Relaxed structures from a DFT study of the asymmetric 35.4° grain boundary (1 -4 1)/(-11 -4 5) (Σ27) in bcc W

They can include metastable forms and reference structures, such as a clean host or a free molecule. Learned potentials proposed many of the starting structures, and made any amorphous part.

A form of the boundary (W250), relaxed in r2SCAN:
250
Lattice="10.5103 0 -0.0055 0.4777 12.1613 -0.0023 -2.3769 -3.0352 31.7557" pbc="T T T"
W 0 0 0
W 5.255 0 0
W 1.911 4.048 0.022
W 7.167 4.048 0.022
W 0.956 6.983 0.733
W 6.211 6.983 0.733
W 2.864 11.042 0.736
W 8.12 11.042 0.736
W 4.299 2.922 0.77
W 9.554 2.922 0.77
W 1.43 1.801 1.519
W 6.686 1.801 1.518
W 3.343 5.847 1.493
W 8.598 5.847 1.493
W 5.251 9.922 1.466
W 10.506 9.922 1.466
W 2.387 8.788 2.206
W 7.642 8.788 2.206
W 3.814 0.684 2.26
W 9.069 0.684 2.26
W 0.475 4.719 2.259
W 5.73 4.719 2.259
W 2.859 3.589 3.03
W 8.114 3.589 3.03
W 4.782 7.654 2.95
W 10.037 7.654 2.95
W 1.427 11.73 3.005
W 6.683 11.731 3.005
W 1.908 6.514 3.702
W 7.164 6.514 3.701
W 3.805 10.613 3.71
W 9.06 10.613 3.71
W -0.013 2.476 3.783
W 5.242 2.476 3.783
W 0.947 9.489 4.396
W 6.203 9.489 4.396
W 2.372 1.359 4.538
W 7.627 1.359 4.537
W 4.294 5.389 4.482
W 9.549 5.388 4.482
W 3.359 8.328 5.113
W 8.614 8.328 5.113
W 4.738 0.252 5.259
W 9.993 0.252 5.26
W 1.426 4.259 5.269
W 6.682 4.26 5.269
W 0.508 7.195 5.896
W 5.763 7.196 5.896
W 3.822 3.123 6.067
W 9.077 3.123 6.067
W 2.341 11.376 6.085
W 7.596 11.376 6.083
W 4.684 10.178 6.599
W 9.939 10.178 6.599
W 2.857 6.09 6.689
W 8.112 6.09 6.689
W 0.9 1.972 6.823
W 6.155 1.971 6.823
W 1.946 9.102 7.159
W 7.201 9.102 7.16
W -0.008 4.993 7.469
W 5.247 4.993 7.468
W 3.448 0.815 7.735
W 8.7 0.815 7.735
W 4.433 7.908 8.019
W 9.687 7.909 8.019
W 2.268 3.612 8.188
W 7.523 3.614 8.187
W 0.527 10.357 9.023
W 5.783 10.356 9.023
W 1.79 7.667 9.197
W 7.046 7.667 9.197
W -0.46 3.042 9.343
W 4.795 3.042 9.344
W 3.15 10.602 9.282
W 8.405 10.603 9.282
W 1.044 0.775 9.435
W 6.298 0.775 9.436
W 3.421 5.532 9.461
W 8.677 5.533 9.462
W 4.283 8.324 10.505
W 9.538 8.325 10.505
W 0.484 5.91 10.562
W 5.74 5.91 10.562
W 3.34 1.254 10.789
W 8.596 1.254 10.79
W 1.918 3.596 10.812
W 7.174 3.596 10.812
W -0.477 -0.985 11.358
W 4.779 -0.985 11.357
W 1.447 8.849 11.575
W 6.703 8.848 11.576
W 2.847 6.472 11.878
W 8.102 6.472 11.879
W 4.311 4.108 12.01
W 9.566 4.107 12.01
W 0.48 1.796 12.177
W 5.735 1.796 12.177
W 1.929 -0.492 12.422
W 7.185 -0.492 12.422
W 3.811 9.359 12.827
W 9.066 9.358 12.827
W -0.001 6.985 13.077
W 5.254 6.985 13.077
W 1.43 4.655 13.275
W 6.685 4.655 13.275
W 2.871 2.326 13.462
W 8.126 2.326 13.463
W -0.96 0.037 13.726
W 4.295 0.037 13.726
W 0.966 9.859 14.039
W 6.221 9.859 14.039
W 2.383 7.527 14.309
W 7.638 7.527 14.309
W 3.821 5.182 14.524
W 9.076 5.182 14.524
W -0.001 2.861 14.727
W 5.255 2.861 14.727
W 1.432 0.544 14.956
W 6.687 0.544 14.956
W 3.342 10.384 15.264
W 8.597 10.384 15.264
W -0.483 8.052 15.532
W 4.772 8.052 15.532
W 0.953 5.725 15.779
W 6.208 5.725 15.779
W 2.387 3.395 15.975
W 7.642 3.395 15.975
W 3.822 1.069 16.222
W 9.078 1.069 16.222
W -0.002 -1.263 16.49
W 5.253 -1.263 16.49
W 1.907 8.576 16.798
W 7.162 8.576 16.798
W 3.34 6.26 17.027
W 8.595 6.26 17.027
W -0.482 3.939 17.23
W 4.773 3.939 17.23
W 0.956 1.594 17.445
W 6.211 1.594 17.445
W 2.373 -0.738 17.715
W 7.628 -0.738 17.715
W 4.299 9.084 18.028
W 9.554 9.084 18.028
W 0.469 6.795 18.291
W 5.724 6.795 18.291
W 1.909 4.466 18.479
W 7.165 4.466 18.479
W 3.34 2.136 18.677
W 8.596 2.136 18.677
W -0.472 -0.238 18.927
W 4.783 -0.238 18.927
W 1.41 9.613 19.331
W 6.665 9.613 19.332
W 2.859 7.325 19.577
W 8.114 7.325 19.577
W -0.972 5.013 19.744
W 4.283 5.013 19.744
W 0.493 2.649 19.875
W 5.748 2.649 19.875
W 1.892 0.272 20.178
W 7.147 0.272 20.178
W 3.816 10.106 20.397
W 9.071 10.106 20.396
W 1.421 5.525 20.942
W 6.676 5.525 20.942
W -0.002 7.867 20.964
W 5.254 7.866 20.965
W -0.944 0.796 21.249
W 4.311 0.796 21.248
W 2.855 3.211 21.192
W 8.11 3.21 21.192
W -0.082 3.588 22.292
W 5.173 3.588 22.292
W 2.297 8.345 22.318
W 7.551 8.346 22.319
W 3.799 6.078 22.41
W 9.054 6.079 22.411
W 0.19 -1.483 22.472
W 5.444 -1.481 22.471
W 1.549 1.453 22.557
W 6.804 1.453 22.557
W 2.812 -1.235 22.731
W 8.067 -1.236 22.731
W 1.072 5.507 23.567
W 6.326 5.508 23.566
W -1.093 1.212 23.735
W 4.162 1.212 23.735
W -0.106 8.305 24.019
W 5.147 8.306 24.019
W 3.348 4.127 24.286
W 8.602 4.127 24.285
W 1.393 0.019 24.594
W 6.648 0.019 24.594
W 2.44 7.15 24.931
W 7.695 7.149 24.931
W 0.483 3.031 25.065
W 5.738 3.031 25.065
W -1.345 -1.057 25.155
W 3.91 -1.058 25.155
W 0.998 -2.255 25.671
W 6.253 -2.255 25.669
W -0.483 5.997 25.687
W 4.772 5.997 25.687
W 2.831 1.925 25.858
W 8.086 1.925 25.858
W 1.913 4.861 26.485
W 7.168 4.861 26.485
W -1.399 8.869 26.494
W 3.857 8.869 26.495
W -0.02 0.792 26.641
W 5.235 0.792 26.641
W 0.967 7.762 27.217
W 6.223 7.762 27.216
W -0.954 3.732 27.272
W 4.301 3.732 27.272
W 2.392 -0.369 27.358
W 7.647 -0.369 27.358
W -0.466 -1.492 28.044
W 4.789 -1.492 28.044
W 3.352 6.645 27.971
W 8.607 6.645 27.971
W 1.431 2.607 28.053
W 6.686 2.607 28.052
W 1.912 -2.61 28.749
W 7.167 -2.61 28.749
W 0.48 5.532 28.724
W 5.735 5.531 28.724
W -1.443 1.467 28.804
W 3.813 1.467 28.804
W 0.953 0.332 29.548
W 6.208 0.332 29.548
W 2.864 4.402 29.495
W 8.119 4.402 29.495
W -0.475 8.437 29.493
W 4.78 8.437 29.494
W 1.909 7.319 30.236
W 7.164 7.319 30.235
W -1.912 -0.801 30.288
W 3.343 -0.801 30.288
W -0.003 3.274 30.261
W 5.252 3.274 30.261
W 0.475 -1.921 31.018
W 5.73 -1.921 31.018
W 2.383 2.138 31.021
W 7.638 2.138 31.021
W -0.959 6.199 30.984
W 4.296 6.199 30.984
W 1.428 5.073 31.732
W 6.683 5.073 31.732
